Relaxed structures: Fd-3m HfMo2(110) on Pbam Bi2Al4O9(001)

3 cells of HfMo2(110) on 2 of Bi2Al4O9(001), with [001] along [100]; the film is strained by +2.1% and +1.4% in the plane and −1.7% along its normal. The learned potential PET-MAD placed the film on the substrate, for up to three pairs of terminations. DFT then relaxed up to 6 Å on each side of the interface, with the rest of the substrate held and the rest of the film rigid, and the same atoms of each slab alone.

The interface (64 Al, 32 Bi, 30 Hf, 60 Mo and 144 O atoms), relaxed in r2SCAN+rVV10:
330
Lattice="7.6954 0 0 0 16.2032 0 0 0 50.4" pbc="T T F"
O 4.895 3.66 7.439
O 6.647 7.711 7.439
O 4.895 11.762 7.439
O 6.647 15.813 7.439
Bi 4.872 1.595 7.561
Bi 6.675 5.645 7.564
Bi 4.872 9.696 7.561
Bi 6.675 13.747 7.564
O 3.259 2.251 8.828
O 0.592 6.307 8.828
O 3.259 10.352 8.828
O 0.592 14.409 8.828
O 6.567 1.714 8.862
O 4.977 5.763 8.861
O 6.567 9.815 8.862
O 4.977 13.864 8.861
Al 7.449 0.026 9.002
Al 4.092 4.074 9.002
Al 7.449 8.127 9.002
Al 4.092 12.175 9.002
O 1 0.72 10.134
O 2.845 4.769 10.132
O 1 8.822 10.134
O 2.845 12.871 10.132
Al 2.677 1.298 10.222
Al 1.171 5.353 10.222
Al 2.677 9.399 10.222
Al 1.171 13.455 10.222
Al 6.632 2.748 10.329
Al 4.911 6.797 10.33
Al 6.632 10.85 10.329
Al 4.911 14.899 10.33
O 5.025 3.432 10.398
O 6.516 7.486 10.398
O 5.025 11.534 10.398
O 6.516 15.587 10.398
O 0.109 4.003 10.466
O 3.732 8.045 10.472
O 0.109 12.104 10.466
O 3.732 16.147 10.472
O 2.818 2.42 11.625
O 1.028 6.472 11.626
O 2.818 10.522 11.625
O 1.028 14.574 11.626
Al 0.004 0.007 11.659
O 6.767 1.679 11.738
Al 3.842 4.057 11.658
O 4.777 5.726 11.738
Al 0.004 8.109 11.659
O 6.767 9.78 11.738
Al 3.842 12.159 11.658
O 4.777 13.828 11.738
O 1.102 0.554 13.113
Bi 5.132 1.337 13.113
Bi 1.285 2.713 13.113
O 4.949 3.496 13.113
O 2.746 4.605 13.113
Bi 6.411 5.388 13.113
Bi 2.563 6.764 13.113
O 6.594 7.547 13.113
O 1.102 8.656 13.113
Bi 5.132 9.439 13.113
Bi 1.285 10.815 13.113
O 4.949 11.598 13.113
O 2.746 12.707 13.113
Bi 6.411 13.49 13.113
Bi 2.563 14.866 13.113
O 6.594 15.649 13.113
O 6.722 1.67 14.534
O 2.874 2.381 14.534
O 4.821 5.721 14.534
O 0.974 6.432 14.534
O 6.722 9.771 14.534
O 2.874 10.482 14.534
O 4.821 13.822 14.534
O 0.974 14.533 14.534
Al 0 0 14.591
Al 3.848 4.051 14.591
Al 0 8.102 14.591
Al 3.848 12.152 14.591
O 3.848 0 15.952
O 1.058 0.706 15.952
Al 2.703 1.313 15.952
Al 6.551 2.737 15.952
O 4.905 3.345 15.952
O 0 4.051 15.952
O 2.79 4.757 15.952
Al 1.145 5.364 15.952
Al 4.992 6.788 15.952
O 6.638 7.396 15.952
O 3.848 8.102 15.952
O 1.058 8.807 15.952
Al 2.703 9.415 15.952
Al 6.551 10.839 15.952
O 4.905 11.447 15.952
O 0 12.152 15.952
O 2.79 12.858 15.952
Al 1.145 13.466 15.952
Al 4.992 14.89 15.952
O 6.638 15.497 15.952
Al 0 0 17.313
Al 3.848 4.051 17.313
Al 0 8.102 17.313
Al 3.848 12.152 17.313
O 6.722 1.67 17.369
O 2.874 2.381 17.369
O 4.821 5.721 17.369
O 0.974 6.432 17.369
O 6.722 9.771 17.369
O 2.874 10.482 17.369
O 4.821 13.822 17.369
O 0.974 14.533 17.369
O 1.102 0.554 18.79
Bi 5.132 1.337 18.79
Bi 1.285 2.713 18.79
O 4.949 3.496 18.79
O 2.746 4.605 18.79
Bi 6.411 5.388 18.79
Bi 2.563 6.764 18.79
O 6.594 7.547 18.79
O 1.102 8.656 18.79
Bi 5.132 9.439 18.79
Bi 1.285 10.815 18.79
O 4.949 11.598 18.79
O 2.746 12.707 18.79
Bi 6.411 13.49 18.79
Bi 2.563 14.866 18.79
O 6.594 15.649 18.79
O 6.722 1.67 20.211
O 2.874 2.381 20.211
O 4.821 5.721 20.211
O 0.974 6.432 20.211
O 6.722 9.771 20.211
O 2.874 10.482 20.211
O 4.821 13.822 20.211
O 0.974 14.533 20.211
Al 0 0 20.267
Al 3.848 4.051 20.267
Al 0 8.102 20.267
Al 3.848 12.152 20.267
O 3.848 0 21.628
O 1.058 0.706 21.628
Al 2.703 1.313 21.628
Al 6.551 2.737 21.628
O 4.905 3.345 21.628
O 0 4.051 21.628
O 2.79 4.757 21.628
Al 1.145 5.364 21.628
Al 4.992 6.788 21.628
O 6.638 7.396 21.628
O 3.848 8.102 21.628
O 1.058 8.807 21.628
Al 2.703 9.415 21.628
Al 6.551 10.839 21.628
O 4.905 11.447 21.628
O 0 12.152 21.628
O 2.79 12.858 21.628
Al 1.145 13.466 21.628
Al 4.992 14.89 21.628
O 6.638 15.497 21.628
Al 0 0 22.989
O 6.722 1.67 23.046
O 2.874 2.381 23.046
Al 3.848 4.051 22.989
O 4.821 5.721 23.046
O 0.974 6.432 23.046
Al 0 8.102 22.989
O 6.722 9.771 23.046
O 2.874 10.482 23.046
Al 3.848 12.152 22.989
O 4.821 13.822 23.046
O 0.974 14.533 23.046
O 6.584 7.515 24.413
O 1.121 8.659 24.448
Bi 5.062 9.401 24.362
Bi 1.218 10.861 24.383
O 4.935 11.566 24.43
O 2.737 12.757 24.439
Bi 6.451 13.47 24.427
Bi 2.614 14.919 24.424
O 1.119 0.575 24.474
Bi 5.169 1.322 24.525
O 4.938 3.491 24.531
O 2.752 4.576 24.54
Bi 6.387 5.374 24.489
Bi 2.543 6.758 24.506
O 6.605 15.663 24.477
Bi 1.353 2.703 24.587
O 6.713 9.741 25.698
Al 7.693 8.124 25.844
O 0.996 14.581 25.811
Al 0.022 0.008 25.918
O 2.736 10.613 25.862
Al 3.823 12.175 25.854
O 4.931 13.722 25.907
O 6.725 1.694 26.009
Al 3.848 4.029 26.011
O 4.803 5.692 25.966
O 0.959 6.441 25.96
O 2.93 2.389 26.155
O 3.794 8.257 26.741
O 7.675 12.138 26.688
O 3.887 15.995 26.825
Al 6.515 10.853 27.015
O 6.543 7.508 27.109
Al 1.112 13.418 27.121
Al 4.897 7.012 27.193
Al 2.671 9.496 27.226
O 4.895 11.427 27.164
O 1.17 0.635 27.302
O 1.043 8.79 27.308
O 2.814 12.897 27.301
Al 5.04 14.786 27.337
O 6.606 15.584 27.3
Al 2.881 1.045 27.433
O 0.073 4.007 27.383
Al 6.605 2.691 27.513
O 4.989 3.475 27.517
O 2.773 4.877 27.47
Al 1.052 5.465 27.462
Al 4.215 4.713 28.531
Al 7.426 8.168 28.476
O 6.674 9.869 28.471
Al 3.973 12.055 28.522
Al 0.086 16.136 28.534
O 0.713 14.371 28.564
O 2.903 10.532 28.716
O 4.769 6.319 28.798
O 0.522 6.475 28.888
O 4.976 13.771 28.876
O 6.987 1.633 28.968
O 3.302 1.019 29.245
Bi 0.6 11.075 29.377
Bi 1.421 3.124 29.595
Bi 2.659 8.079 30.033
Bi 2.169 13.719 30.111
O 0.847 0.066 30.227
O 3.95 4.097 30.158
O 6.827 8.093 30.242
O 4.546 11.726 30.287
Hf 2.812 0.341 31.005
Mo 0.345 6.476 31
Hf 5.288 13.521 30.961
Mo 7.486 1.443 31.342
Hf 4.922 2.873 31.504
Hf 5.238 7.973 31.492
Hf 3.215 10.793 31.486
Hf 3.05 5.336 31.589
Mo 0.257 9.303 31.589
Mo 0.049 14.926 31.616
Mo 0.125 4.157 31.759
Mo 0.199 12.221 31.83
Mo 5.868 0.066 32.647
Mo 1.978 2.699 32.705
Mo 5.962 5.452 32.79
Mo 2.156 8.048 32.795
Mo 6.083 10.732 32.764
Mo 2.16 13.538 32.883
Mo 3.949 1.364 33.946
Hf 1.071 0.032 34.01
Mo 4.095 9.468 34.031
Mo 4.071 12.158 34.037
Mo 4.048 14.885 33.958
Hf 6.851 2.681 34.092
Mo 3.988 4.027 34.076
Hf 1.168 5.415 34.11
Mo 4.064 6.748 34.053
Hf 6.99 8.094 34.075
Hf 1.219 10.788 34.111
Hf 6.878 13.533 34.071
Mo 5.893 0.004 35.361
Mo 2.075 2.682 35.372
Mo 5.957 5.402 35.378
Mo 2.128 8.093 35.377
Mo 5.972 10.801 35.359
Mo 2.126 13.536 35.4
Hf 3.069 0.001 36.683
Mo 0.18 1.351 36.683
Hf 4.989 2.702 36.683
Mo 0.181 4.051 36.682
Hf 3.069 5.402 36.683
Mo 0.18 6.752 36.683
Hf 4.989 8.103 36.683
Mo 0.181 9.452 36.682
Hf 3.069 10.803 36.683
Mo 0.18 12.153 36.683
Hf 4.989 13.504 36.683
Mo 0.181 14.853 36.682
Mo 5.953 0.001 37.991
Mo 2.105 2.702 37.992
Mo 5.953 5.402 37.991
Mo 2.105 8.103 37.992
Mo 5.953 10.803 37.991
Mo 2.105 13.504 37.992
Hf 1.141 0.004 39.305
Mo 4.032 1.349 39.276
Hf 6.922 2.704 39.303
Mo 4.03 4.051 39.278
Hf 1.141 5.405 39.305
Mo 4.032 6.751 39.276
Hf 6.922 8.105 39.303
Mo 4.03 9.452 39.278
Hf 1.141 10.806 39.305
Mo 4.032 12.152 39.276
Hf 6.922 13.506 39.303
Mo 4.03 14.853 39.278
Mo 5.924 0.001 40.599
Mo 2.137 2.701 40.599
Mo 5.924 5.402 40.599
Mo 2.137 8.103 40.599
Mo 5.924 10.803 40.599
Mo 2.137 13.504 40.599
Hf 3.082 0.004 41.845
Hf 4.984 2.708 41.844
Hf 3.082 5.405 41.845
Hf 4.984 8.109 41.844
Hf 3.082 10.806 41.845
Hf 4.984 13.51 41.844
Mo 0.182 1.348 41.926
Mo 0.183 4.046 41.926
Mo 0.182 6.749 41.926
Mo 0.183 9.447 41.926
Mo 0.182 12.15 41.926
Mo 0.183 14.848 41.926
Mo 5.952 0 43
Mo 2.116 2.697 42.999
Mo 5.952 5.401 43
Mo 2.116 8.098 42.999
Mo 5.952 10.802 43
Mo 2.116 13.499 42.999

The strained slab of Fd-3m HfMo2(110) alone (30 Hf and 60 Mo atoms), relaxed in r2SCAN+rVV10:
90
Lattice="7.6954 0 0 0 16.2032 0 0 0 25.6" pbc="T T F"
Mo 0.101 6.91 7.046
Mo 0.223 15.014 7.046
Mo 0.213 1.227 7.06
Mo 0.156 4.043 7.149
Mo 0.112 9.329 7.059
Mo 0.169 12.143 7.149
Hf 3.027 0.011 7.186
Hf 4.993 2.711 7.202
Hf 3.042 5.407 7.201
Hf 4.991 8.112 7.187
Hf 3.026 10.813 7.202
Hf 4.976 13.506 7.201
Mo 2.005 2.715 8.247
Mo 6.029 5.408 8.236
Mo 6.012 10.816 8.249
Mo 1.986 13.509 8.233
Mo 5.942 0.007 8.307
Mo 2.074 8.109 8.305
Hf 1.1 0.01 9.61
Mo 3.994 1.366 9.601
Hf 6.916 2.703 9.589
Mo 4.013 4.062 9.589
Hf 1.103 5.419 9.58
Mo 4.026 6.756 9.598
Hf 6.918 8.111 9.61
Mo 4.024 9.467 9.601
Hf 1.102 10.805 9.589
Mo 4.005 12.163 9.59
Hf 6.914 13.52 9.579
Mo 3.991 14.857 9.598
Mo 5.935 0.011 10.932
Mo 2.084 2.707 10.912
Mo 5.936 5.414 10.909
Mo 2.085 8.113 10.932
Mo 5.936 10.808 10.912
Mo 2.084 13.516 10.908
Hf 3.05 0.011 12.209
Mo 0.162 1.361 12.208
Hf 4.971 2.711 12.208
Mo 0.163 4.061 12.207
Hf 3.05 5.412 12.209
Mo 0.162 6.762 12.208
Hf 4.971 8.112 12.208
Mo 0.163 9.462 12.207
Hf 3.05 10.813 12.209
Mo 0.162 12.163 12.208
Hf 4.971 13.513 12.208
Mo 0.163 14.863 12.207
Mo 5.934 0.01 13.516
Mo 2.086 2.712 13.518
Mo 5.934 5.412 13.516
Mo 2.086 8.113 13.518
Mo 5.934 10.812 13.516
Mo 2.086 13.514 13.518
Hf 1.122 0.014 14.83
Mo 4.013 1.359 14.802
Hf 6.903 2.714 14.828
Mo 4.011 4.061 14.803
Hf 1.122 5.415 14.83
Mo 4.013 6.76 14.802
Hf 6.903 8.115 14.828
Mo 4.011 9.462 14.803
Hf 1.122 10.816 14.83
Mo 4.013 12.161 14.802
Hf 6.903 13.516 14.828
Mo 4.011 14.863 14.803
Mo 5.905 0.011 16.125
Mo 2.118 2.711 16.125
Mo 5.905 5.412 16.125
Mo 2.118 8.112 16.125
Mo 5.905 10.813 16.125
Mo 2.118 13.513 16.125
Hf 3.064 0.014 17.37
Hf 4.965 2.717 17.369
Hf 3.064 5.415 17.37
Hf 4.965 8.118 17.369
Hf 3.064 10.816 17.37
Hf 4.965 13.52 17.369
Mo 0.164 1.358 17.452
Mo 0.164 4.056 17.452
Mo 0.164 6.759 17.452
Mo 0.164 9.457 17.452
Mo 0.164 12.16 17.452
Mo 0.164 14.858 17.452
Mo 5.933 0.009 18.526
Mo 2.098 2.706 18.525
Mo 5.933 5.411 18.526
Mo 2.098 8.107 18.525
Mo 5.933 10.812 18.526
Mo 2.098 13.508 18.525

The interface (64 Al, 32 Bi, 30 Hf, 60 Mo and 144 O atoms), relaxed in r2SCAN+rVV10:
330
Lattice="7.6954 0 0 0 16.2032 0 0 0 50.4" pbc="T T F"
O 4.895 3.66 7.363
O 6.647 7.711 7.363
O 4.895 11.762 7.363
O 6.647 15.813 7.363
Bi 4.872 1.595 7.484
Bi 6.675 5.645 7.488
Bi 4.872 9.696 7.484
Bi 6.675 13.747 7.488
O 6.567 1.714 8.786
O 3.259 2.251 8.752
O 4.977 5.763 8.785
O 0.592 6.307 8.752
O 6.567 9.815 8.786
O 3.259 10.352 8.752
O 4.977 13.864 8.785
O 0.592 14.409 8.752
Al 7.449 0.026 8.926
Al 4.092 4.074 8.926
Al 7.449 8.127 8.926
Al 4.092 12.175 8.926
O 1 0.72 10.058
Al 2.677 1.298 10.146
O 2.845 4.769 10.056
Al 1.171 5.353 10.146
O 1 8.822 10.058
Al 2.677 9.399 10.146
O 2.845 12.871 10.056
Al 1.171 13.455 10.146
Al 6.632 2.748 10.253
O 5.025 3.432 10.322
Al 4.911 6.797 10.254
O 6.516 7.486 10.322
Al 6.632 10.85 10.253
O 5.025 11.534 10.322
Al 4.911 14.899 10.254
O 6.516 15.587 10.322
O 0.109 4.003 10.39
O 3.732 8.045 10.396
O 0.109 12.104 10.39
O 3.732 16.147 10.396
O 2.818 2.42 11.549
O 1.028 6.472 11.55
O 2.818 10.522 11.549
O 1.028 14.574 11.55
Al 0.004 0.007 11.583
Al 3.842 4.057 11.582
Al 0.004 8.109 11.583
Al 3.842 12.159 11.582
O 6.767 1.679 11.662
O 4.777 5.726 11.662
O 6.767 9.78 11.662
O 4.777 13.828 11.662
O 1.102 0.554 13.037
Bi 5.132 1.337 13.037
Bi 1.285 2.713 13.037
O 4.949 3.496 13.037
O 2.746 4.605 13.037
Bi 6.411 5.388 13.037
Bi 2.563 6.764 13.037
O 6.594 7.547 13.037
O 1.102 8.656 13.037
Bi 5.132 9.439 13.037
Bi 1.285 10.815 13.037
O 4.949 11.598 13.037
O 2.746 12.707 13.037
Bi 6.411 13.49 13.037
Bi 2.563 14.866 13.037
O 6.594 15.649 13.037
Al 0 0 14.515
O 6.722 1.67 14.458
O 2.874 2.381 14.458
Al 3.848 4.051 14.515
O 4.821 5.721 14.458
O 0.974 6.432 14.458
Al 0 8.102 14.515
O 6.722 9.771 14.458
O 2.874 10.482 14.458
Al 3.848 12.152 14.515
O 4.821 13.822 14.458
O 0.974 14.533 14.458
O 3.848 0 15.876
O 1.058 0.706 15.876
Al 2.703 1.313 15.876
Al 6.551 2.737 15.876
O 4.905 3.345 15.876
O 0 4.051 15.876
O 2.79 4.757 15.876
Al 1.145 5.364 15.876
Al 4.992 6.788 15.876
O 6.638 7.396 15.876
O 3.848 8.102 15.876
O 1.058 8.807 15.876
Al 2.703 9.415 15.876
Al 6.551 10.839 15.876
O 4.905 11.447 15.876
O 0 12.152 15.876
O 2.79 12.858 15.876
Al 1.145 13.466 15.876
Al 4.992 14.89 15.876
O 6.638 15.497 15.876
Al 0 0 17.237
Al 3.848 4.051 17.237
Al 0 8.102 17.237
Al 3.848 12.152 17.237
O 6.722 1.67 17.293
O 2.874 2.381 17.293
O 4.821 5.721 17.293
O 0.974 6.432 17.293
O 6.722 9.771 17.293
O 2.874 10.482 17.293
O 4.821 13.822 17.293
O 0.974 14.533 17.293
O 1.102 0.554 18.714
Bi 5.132 1.337 18.714
Bi 1.285 2.713 18.714
O 4.949 3.496 18.714
O 2.746 4.605 18.714
Bi 6.411 5.388 18.714
Bi 2.563 6.764 18.714
O 6.594 7.547 18.714
O 1.102 8.656 18.714
Bi 5.132 9.439 18.714
Bi 1.285 10.815 18.714
O 4.949 11.598 18.714
O 2.746 12.707 18.714
Bi 6.411 13.49 18.714
Bi 2.563 14.866 18.714
O 6.594 15.649 18.714
O 6.722 1.67 20.135
O 2.874 2.381 20.135
O 4.821 5.721 20.135
O 0.974 6.432 20.135
O 6.722 9.771 20.135
O 2.874 10.482 20.135
O 4.821 13.822 20.135
O 0.974 14.533 20.135
Al 0 0 20.191
Al 3.848 4.051 20.191
Al 0 8.102 20.191
Al 3.848 12.152 20.191
O 3.848 0 21.552
O 1.058 0.706 21.552
Al 2.703 1.313 21.552
Al 6.551 2.737 21.552
O 4.905 3.345 21.552
O 0 4.051 21.552
O 2.79 4.757 21.552
Al 1.145 5.364 21.552
Al 4.992 6.788 21.552
O 6.638 7.396 21.552
O 3.848 8.102 21.552
O 1.058 8.807 21.552
Al 2.703 9.415 21.552
Al 6.551 10.839 21.552
O 4.905 11.447 21.552
O 0 12.152 21.552
O 2.79 12.858 21.552
Al 1.145 13.466 21.552
Al 4.992 14.89 21.552
O 6.638 15.497 21.552
Al 0 0 22.913
Al 3.848 4.051 22.913
Al 0 8.102 22.913
Al 3.848 12.152 22.913
O 6.722 1.67 22.97
O 2.874 2.381 22.97
O 4.821 5.721 22.97
O 0.974 6.432 22.97
O 6.722 9.771 22.97
O 2.874 10.482 22.97
O 4.821 13.822 22.97
O 0.974 14.533 22.97
Bi 6.452 5.373 24.324
Bi 1.227 10.869 24.311
O 1.11 0.535 24.43
Bi 5.14 1.317 24.363
O 4.964 3.472 24.371
O 2.759 4.588 24.441
Bi 2.606 6.787 24.35
O 6.609 7.54 24.361
O 1.124 8.693 24.363
Bi 5.123 9.456 24.398
O 4.913 11.616 24.397
O 2.707 12.734 24.38
Bi 2.531 14.873 24.439
O 6.588 15.636 24.377
Bi 1.348 2.697 24.527
Bi 6.354 13.48 24.453
O 4.823 5.723 25.696
O 6.756 1.624 25.769
O 1.061 6.472 25.8
Al 0.039 8.142 25.778
O 6.715 9.803 25.807
O 2.761 10.586 25.765
Al 7.673 16.181 25.844
Al 3.913 4.058 25.855
Al 3.769 12.176 25.858
O 4.752 13.812 25.88
O 0.95 14.57 25.909
O 2.963 2.374 26.025
O 3.832 8.149 26.644
O 0.205 3.947 26.839
Al 4.992 6.89 26.988
Al 6.683 2.745 27.134
O 5.132 3.536 27.134
O 6.593 7.506 27.055
Al 2.712 9.431 27.088
Al 1.187 5.342 27.184
O 1.053 8.824 27.218
O 4.819 11.432 27.197
O 7.561 12.143 27.152
O 6.528 15.511 27.185
Al 6.467 10.802 27.289
O 2.655 12.9 27.302
Al 0.962 13.464 27.341
O 1.116 0.761 27.416
O 2.883 4.736 27.373
Al 4.935 14.751 27.397
O 3.808 16.08 27.408
Al 2.862 1.327 27.517
Al 7.59 8.052 28.403
Al 7.525 0.043 28.479
O 6.543 1.649 28.512
Al 4.223 4.157 28.517
O 5.001 5.932 28.488
O 0.769 6.411 28.55
O 3.002 10.378 28.546
Al 3.667 12.06 28.523
O 6.591 9.734 28.762
O 4.853 13.541 28.821
O 0.482 14.458 28.794
O 3.727 2.369 29.046
Bi 2.916 7.074 29.367
Bi 2.287 15.334 29.955
Mo 5.463 1.453 30.21
Bi 1.166 3.991 30.197
O 7.115 7.782 30.203
Bi 1.709 9.696 30.239
O 7.249 0.28 30.34
O 4.843 4.387 30.313
O 2.767 12.322 30.254
Mo 6.07 12.722 30.337
Mo 5.636 6.397 30.462
Hf 6.357 9.708 30.851
Mo 3.595 2.787 31.461
Mo 3.929 13.62 31.475
Mo 3.451 5.439 31.649
Mo 3.882 10.995 31.635
Hf 1.035 12.375 31.567
Hf 0.805 1.34 31.722
Hf 0.637 6.816 31.74
Hf 6.714 14.994 31.711
Mo 3.94 0.173 31.793
Hf 6.363 4.003 31.775
Mo 3.737 8.269 31.847
Mo 5.774 12.251 32.846
Mo 1.925 14.918 32.889
Mo 5.632 1.47 33.02
Mo 1.719 4.093 33.001
Mo 5.539 6.776 32.962
Mo 1.744 9.56 33.039
Mo 7.518 8.191 34.218
Hf 4.708 9.557 34.192
Mo 7.596 10.91 34.201
Hf 2.827 12.247 34.189
Mo 7.626 13.578 34.237
Mo 7.62 0.068 34.259
Hf 2.747 1.443 34.257
Mo 7.534 2.755 34.277
Hf 4.576 4.119 34.281
Mo 7.475 5.47 34.274
Hf 2.68 6.835 34.264
Hf 4.73 14.917 34.257
Mo 5.676 12.223 35.544
Mo 5.628 1.423 35.602
Mo 1.75 4.13 35.587
Mo 5.62 6.853 35.571
Mo 1.78 9.553 35.581
Mo 1.815 14.926 35.56
Mo 3.706 0.088 36.874
Hf 0.819 1.438 36.874
Mo 3.707 2.787 36.874
Hf 6.594 4.138 36.875
Mo 3.706 5.489 36.874
Hf 0.819 6.839 36.874
Mo 3.707 8.188 36.874
Hf 6.594 9.54 36.875
Mo 3.706 10.89 36.874
Hf 0.819 12.24 36.874
Mo 3.707 13.589 36.874
Hf 6.594 14.941 36.875
Mo 5.661 1.437 38.153
Mo 1.771 4.137 38.163
Mo 5.661 6.838 38.153
Mo 1.771 9.538 38.163
Mo 5.661 12.239 38.153
Mo 1.771 14.939 38.163
Mo 7.578 0.068 39.484
Hf 2.745 1.44 39.507
Mo 7.574 2.803 39.484
Hf 4.628 4.14 39.461
Mo 7.578 5.469 39.484
Hf 2.745 6.841 39.507
Mo 7.574 8.204 39.484
Hf 4.628 9.541 39.461
Mo 7.578 10.87 39.484
Hf 2.745 12.242 39.507
Mo 7.574 13.605 39.484
Hf 4.628 14.942 39.461
Mo 5.62 1.438 40.706
Mo 5.62 6.839 40.706
Mo 5.62 12.24 40.706
Mo 1.753 4.141 40.915
Mo 1.753 9.542 40.915
Mo 1.753 14.943 40.915
Mo 3.612 0.049 42.044
Hf 0.729 1.442 42.008
Mo 3.614 2.837 42.039
Hf 6.448 4.141 41.984
Mo 3.612 5.45 42.044
Hf 0.729 6.843 42.008
Mo 3.614 8.238 42.039
Hf 6.448 9.542 41.984
Mo 3.612 10.852 42.044
Hf 0.729 12.244 42.008
Mo 3.614 13.639 42.039
Hf 6.448 14.943 41.984
Mo 5.481 1.437 43.069
Mo 5.481 6.838 43.069
Mo 5.481 12.239 43.069

The strained slab of Fd-3m HfMo2(110) alone (30 Hf and 60 Mo atoms), relaxed in r2SCAN+rVV10:
90
Lattice="7.6954 0 0 0 16.2032 0 0 0 25.6" pbc="T T F"
Mo 5.57 1.435 6.534
Mo 5.57 6.836 6.534
Mo 5.57 12.237 6.534
Mo 3.685 0.052 7.576
Mo 3.687 2.814 7.577
Mo 3.685 5.453 7.576
Mo 3.687 8.215 7.577
Mo 3.685 10.854 7.576
Mo 3.687 13.616 7.577
Hf 0.763 1.434 7.717
Hf 6.503 4.134 7.718
Hf 0.763 6.835 7.717
Hf 6.503 9.535 7.718
Hf 0.763 12.236 7.717
Hf 6.503 14.936 7.718
Mo 1.874 4.135 8.785
Mo 1.874 9.536 8.785
Mo 1.874 14.937 8.785
Mo 5.627 1.433 8.95
Mo 5.627 6.833 8.95
Mo 5.627 12.235 8.95
Mo 7.576 0.076 10.203
Hf 2.754 1.433 10.159
Mo 7.576 2.791 10.203
Hf 4.64 4.133 10.196
Mo 7.576 5.477 10.203
Hf 2.754 6.834 10.159
Mo 7.576 8.192 10.203
Hf 4.64 9.535 10.196
Mo 7.576 10.878 10.203
Hf 2.754 12.235 10.159
Mo 7.576 13.593 10.203
Hf 4.64 14.936 10.196
Mo 5.616 1.432 11.528
Mo 1.785 4.133 11.485
Mo 5.616 6.833 11.528
Mo 1.785 9.534 11.485
Mo 5.616 12.235 11.528
Mo 1.785 14.936 11.485
Mo 3.706 0.083 12.803
Hf 0.819 1.433 12.803
Mo 3.707 2.782 12.803
Hf 6.594 4.133 12.804
Mo 3.706 5.484 12.803
Hf 0.819 6.834 12.803
Mo 3.707 8.183 12.803
Hf 6.594 9.534 12.804
Mo 3.706 10.885 12.803
Hf 0.819 12.235 12.803
Mo 3.707 13.584 12.803
Hf 6.594 14.936 12.804
Mo 5.661 1.432 14.082
Mo 1.771 4.132 14.092
Mo 5.661 6.833 14.082
Mo 1.771 9.533 14.092
Mo 5.661 12.234 14.082
Mo 1.771 14.934 14.092
Mo 7.578 0.063 15.413
Hf 2.745 1.435 15.436
Mo 7.575 2.798 15.413
Hf 4.628 4.135 15.39
Mo 7.578 5.464 15.413
Hf 2.745 6.836 15.436
Mo 7.575 8.199 15.413
Hf 4.628 9.536 15.39
Mo 7.578 10.866 15.413
Hf 2.745 12.237 15.436
Mo 7.575 13.6 15.413
Hf 4.628 14.937 15.39
Mo 5.62 1.433 16.635
Mo 5.62 6.834 16.635
Mo 5.62 12.235 16.635
Mo 1.753 4.136 16.844
Mo 1.753 9.537 16.844
Mo 1.753 14.938 16.844
Hf 0.729 1.437 17.936
Hf 6.448 4.136 17.913
Hf 0.729 6.838 17.936
Hf 6.448 9.537 17.913
Hf 0.729 12.239 17.936
Hf 6.448 14.938 17.913
Mo 3.612 0.044 17.973
Mo 3.614 2.832 17.968
Mo 3.612 5.446 17.973
Mo 3.614 8.233 17.968
Mo 3.612 10.847 17.973
Mo 3.614 13.634 17.968
Mo 5.482 1.432 18.998
Mo 5.482 6.833 18.998
Mo 5.482 12.235 18.998
